Relaxed crystal structures

YRuO4 (P21/c), relaxed in r2SCAN:
{"group": "P2_1/c", "cell": {"a": 7.444, "b": 5.297, "c": 7.377, "beta": 99.27}, "sites": [["Y", "4e", 0.1546, 0.218, 0.3945], ["Ru", "4e", 0.3365, 0.7286, 0.1975], ["O", "4e", 0.1113, 0.5183, 0.1746], ["O", "4e", 0.1832, 0.0045, 0.1221], ["O", "4e", 0.3309, 0.6351, 0.9436], ["O", "4e", 0.4373, 0.0997, 0.8017]]}

YOsO4 (P21/c), relaxed in r2SCAN:
{"group": "P2_1/c", "cell": {"a": 7.507, "b": 5.321, "c": 7.383, "beta": 99.01}, "sites": [["Y", "4e", 0.1535, 0.2192, 0.3921], ["Os", "4e", 0.3366, 0.7278, 0.1987], ["O", "4e", 0.1108, 0.5227, 0.1754], ["O", "4e", 0.1871, 0.0104, 0.1205], ["O", "4e", 0.3296, 0.634, 0.9434], ["O", "4e", 0.4388, 0.0948, 0.8007]]}

LaOsO4 (P21/c), relaxed in r2SCAN:
{"group": "P2_1/c", "cell": {"a": 7.582, "b": 5.592, "c": 7.666, "beta": 102.31}, "sites": [["La", "4e", 0.1683, 0.2264, 0.4077], ["Os", "4e", 0.3326, 0.7312, 0.2044], ["O", "4e", 0.1166, 0.5265, 0.1733], ["O", "4e", 0.1729, 0.9961, 0.1367], ["O", "4e", 0.3298, 0.6709, 0.9516], ["O", "4e", 0.4529, 0.0746, 0.7808]]}

CuMoO4 (C2/m), relaxed in r2SCAN:
{"group": "C2/m", "cell": {"a": 12.851, "b": 3.724, "c": 6.533, "beta": 108.29}, "sites": [["Cu", "4i", 0.0943, 0, 0.6994], ["Mo", "4i", 0.185, 0, 0.2668], ["O", "4i", 0.1077, 0, -0.0021], ["O", "4i", 0.2911, 0, 0.6588], ["O", "4i", 0.0754, 0, 0.4004], ["O", "4i", 0.3287, 0, 0.2625]]}

BiOsO4 (Pnna), relaxed in r2SCAN:
{"group": "Pnna", "cell": {"a": 5.549, "b": 11.735, "c": 4.784}, "sites": [["Bi", "4c", 0.25, 0, 0.7386], ["Os", "4d", 0.391, 0.25, 0.25], ["O", "8e", 0.142, 0.3051, 0.5011], ["O", "8e", 0.4119, 0.0967, 0.4076]]}

BiOsO4 (Cmcm), relaxed in r2SCAN:
{"group": "Cmcm", "cell": {"a": 3.855, "b": 14.866, "c": 5.517}, "sites": [["Bi", "4c", 0, 0.3136, 0.25], ["Os", "4c", 0, 0.0852, 0.25], ["O", "4a", 0, 0, 0], ["O", "4c", 0, 0.5934, 0.25], ["O", "8f", 0, 0.1878, 0.0156]]}

OsSbO4 (P21/m), relaxed in r2SCAN:
{"group": "P2_1/m", "cell": {"a": 3.845, "b": 5.449, "c": 7.65, "beta": 103.76}, "sites": [["Os", "2e", 0.0804, 0.25, 0.1704], ["Sb", "2e", 0.2428, 0.25, 0.615], ["O", "2a", 0, 0, 0], ["O", "2e", 0.5875, 0.25, 0.1882], ["O", "4f", 0.1746, 0.0172, 0.3822]]}

PbIrO4 (P1), relaxed in r2SCAN:
{"group": "P1", "cell": {"a": 6.657, "b": 6.675, "c": 7.65, "alpha": 100.11, "beta": 95.96, "gamma": 111.86}, "sites": [["Pb", "1a", 0, 0, 0], ["Pb", "1a", 0.0684, 0.5692, 0.2641], ["Pb", "1a", 0.4567, 0.5237, 0.9598], ["Pb", "1a", 0.57, 0.0967, 0.2996], ["Ir", "1a", 0.1057, 0.1421, 0.4899], ["Ir", "1a", 0.4295, 0.9865, 0.8238], ["Ir", "1a", 0.6053, 0.6431, 0.4901], ["Ir", "1a", 0.9228, 0.4834, 0.8182], ["O", "1a", 0.0423, 0.3782, 0.6223], ["O", "1a", 0.0671, 0.3627, 0.9765], ["O", "1a", 0.1775, 0.9363, 0.3257], ["O", "1a", 0.1961, 0.0508, 0.7014], ["O", "1a", 0.199, 0.7527, 0.9034], ["O", "1a", 0.4073, 0.3404, 0.4922], ["O", "1a", 0.4081, 0.177, 0.0349], ["O", "1a", 0.4323, 0.644, 0.2664], ["O", "1a", 0.4337, 0.7742, 0.6184], ["O", "1a", 0.6278, 0.9258, 0.9875], ["O", "1a", 0.6529, 0.2247, 0.7571], ["O", "1a", 0.7545, 0.4886, 0.3628], ["O", "1a", 0.79, 0.6618, 0.7121], ["O", "1a", 0.7992, 0.9427, 0.4803], ["O", "1a", 0.8429, 0.6061, 0.0339], ["O", "1a", 0.9869, 0.2113, 0.2779]]}

BiOsO4 (C2/c), relaxed in r2SCAN:
{"group": "C2/c", "cell": {"a": 11.971, "b": 4.847, "c": 5.422, "beta": 105.03}, "sites": [["Bi", "4e", 0, 0.241, 0.25], ["Os", "4c", 0.25, 0.25, 0], ["O", "8f", 0.0963, 0.0947, 0.9611], ["O", "8f", 0.1937, 0.4583, 0.6848]]}

BiOsO4 (P-1), relaxed in r2SCAN:
{"group": "P-1", "cell": {"a": 5.564, "b": 7.564, "c": 7.586, "alpha": 76.48, "beta": 89.77, "gamma": 85.6}, "sites": [["Bi", "2i", 0.2072, 0.3234, 0.4067], ["Bi", "2i", 0.2637, 0.3734, 0.8953], ["Os", "2i", 0.2573, 0.8287, 0.2935], ["Os", "2i", 0.2766, 0.8341, 0.794], ["O", "2i", 0.0425, 0.6482, 0.8613], ["O", "2i", 0.0616, 0.6102, 0.3322], ["O", "2i", 0.0379, 0.0283, 0.7789], ["O", "2i", 0.197, 0.8228, 0.5474], ["O", "2i", 0.3376, 0.8193, 0.0477], ["O", "2i", 0.4434, 0.0352, 0.2802], ["O", "2i", 0.4574, 0.336, 0.6376], ["O", "2i", 0.5089, 0.6112, 0.8238]]}
